Relaxed structures: P-3m1 Li2CeP2(0001) on Fd-3m Ge(111)

1 cell of Li2CeP2(0001) on 1 of Ge(111), with [1-210] along [10-1]; the film is strained by −3.3% and −3.3% in the plane and +2.1% along its normal. The learned potential PET-MAD placed the film on the substrate, for up to three pairs of terminations. DFT then relaxed up to 6 Å on each side of the interface, with the rest of the substrate held and the rest of the film rigid, and the same atoms of each slab alone.

The interface (4 Ce, 14 Ge, 1 H, 8 Li and 8 P atoms), relaxed in r2SCAN+rVV10:
35
Lattice="4.0008 0 0 -2.0004 3.4648 0 0 0 64" pbc="T T F"
H 2.011 1.156 7.496
Ge 2.009 1.157 9.038
Ge 0.008 2.312 9.817
Ge 0.007 2.311 12.262
Ge 0.007 0.001 13.084
Ge 0 0 15.533
Ge 2 1.155 16.35
Ge 2 1.155 18.8
Ge 0 2.31 19.616
Ge 0 2.31 22.066
Ge 0 0 22.883
Ge 1.993 3.462 25.335
Ge 1.99 1.153 26.148
Ge 1.985 1.149 28.598
Ge -0.02 2.306 29.51
Li 1.965 1.152 31.247
P -0.034 2.306 31.908
Ce 1.967 3.46 33.694
P 1.963 1.151 35.259
Li -0.037 2.305 36.259
Li 1.963 1.15 37.847
P -0.037 2.305 38.843
Ce 1.963 3.459 40.438
P 1.963 1.149 42.032
Li -0.037 2.305 43.026
Li 1.963 1.15 44.614
P -0.037 2.305 45.61
Ce 1.963 3.459 47.205
P 1.963 1.149 48.799
Li -0.037 2.305 49.793
Li 1.963 1.15 51.381
P -0.038 2.291 52.377
Ce 3.962 0.011 53.979
P 1.969 1.148 55.563
Li -0.035 2.305 56.554

The strained slab of P-3m1 Li2CeP2(0001) alone (4 Ce, 8 Li and 8 P atoms), relaxed in r2SCAN+rVV10:
20
Lattice="4.0008 0 0 -2.0004 3.4648 0 0 0 40.32" pbc="T T F"
Li 1.962 1.143 7.463
P -0.039 2.298 8.382
Ce 1.961 3.453 10
P 1.961 1.143 11.609
Li -0.039 2.298 12.602
Li 1.962 1.143 14.19
P -0.039 2.298 15.186
Ce 1.961 3.452 16.78
P 1.962 1.143 18.375
Li -0.039 2.298 19.369
Li 1.962 1.143 20.957
P -0.039 2.298 21.953
Ce 1.961 3.452 23.547
P 1.962 1.143 25.142
Li -0.039 2.298 26.136
Li 1.962 1.143 27.724
P -0.04 2.284 28.72
Ce 3.96 0.004 30.322
P 1.967 1.141 31.905
Li -0.037 2.298 32.897
